Computed properties of AgTl3As2Se2 (P-4m2)

AgTl3As2Se2 was derived from AgIn3As2Se2 (P-4m2; itself a constructed crystal) by replacing In by Tl.

Our DFT code relaxed the cell in r2SCAN, with our DFT code's soft PAW datasets, plane waves to 500 eV, Gaussian smearing of 0.02 eV. A copy was also relaxed with PBEsol (our DFT code).

Computing times, on virtual CPUs of a shared AMD EPYC server
Method | k-points | One run
r2SCAN (our DFT code) | 6×6×2 | 61 s on 1 CPU
PBEsol (our DFT code) | 6×6×2 | 32 s on 1 CPU
v2-sregTM (VASP) | 6×6×2 | not given
r2SCAN+D3(BJ)-ATM (our DFT code) | 6×6×2 | 49 s on 1 CPU
HSE06 (VASP) | 3×3×1 | not given
PBEsol0 (VASP) | 3×3×1 | not given
One run is the wall time to compute the 8-atom cell from scratch, at fixed geometry with those k-points, plus any analysis of its bands, orbitals and charges, which differs between methods.

For the thermal conductivity, force constants were fitted to randomly displaced supercells, with k-meshes of their own, for the phonons' Boltzmann equation with three-phonon, four-phonon and isotope scattering. The crystal is perfect, ordered and at its 0 K volume, and conduction and scattering by electrons are left out. With r2SCAN or PBEsol, half of about 90 measured crystals came within a fifth and nine in ten within a factor of 2, not counting the softest and most anharmonic, for which no value is given. Heat that tunnels between modes is added, by Wigner's formula. Where a gap was too narrow for Born charges, long-range dipole forces are left out, which in tests changed a value by up to about 10%. A learned potential lacks long-range dipole forces, and is typically 10 to 25% from DFT. A review of the runs doubts the band gap from PBEsol0 (VASP), as the run may have ended in a false, metastable or unconverged electronic or spin state. A review of the runs doubts the band gap from PBEsol0 (VASP), as the k-mesh, or the interpolation on it, may be too coarse.

The crystal is tetragonal, P-4m2 (No. 115), with a = 4.412 Å, c = 12.350 Å. Its sites are As 2g (0, 1/2, 0.3729); Se 2g (1/2, 0, 0.1174); Ag 1a (0, 0, 0); Tl 1d (0, 0, 1/2), 2f (1/2, 1/2, 0.2468).

Property | r2SCAN | PBEsol
Formation energy (eV/atom) | −0.094 | 0.006
Volume per atom (Å³) | 30.05 | 29.37
Mean lattice thermal conductivity at 300 K (W/(m K)) | 2.00 | 2.51
Bulk modulus (GPa) | n/a | 47

It has no band gap in r2SCAN. In VASP, PBEsol gives a mean lattice thermal conductivity at 300 K of 2.19 W/(m K) (while in our DFT code it gives 2.51 W/(m K)). The hybrid PBEsol0 in the program VASP disagrees on the band gap, giving 0.66 eV. The machine-learned potential PET-OMAD-S disagrees on the mean lattice thermal conductivity at 300 K, giving 3.45 W/(m K).

At 0 K, r2SCAN finds no imaginary vibration at the zone centre.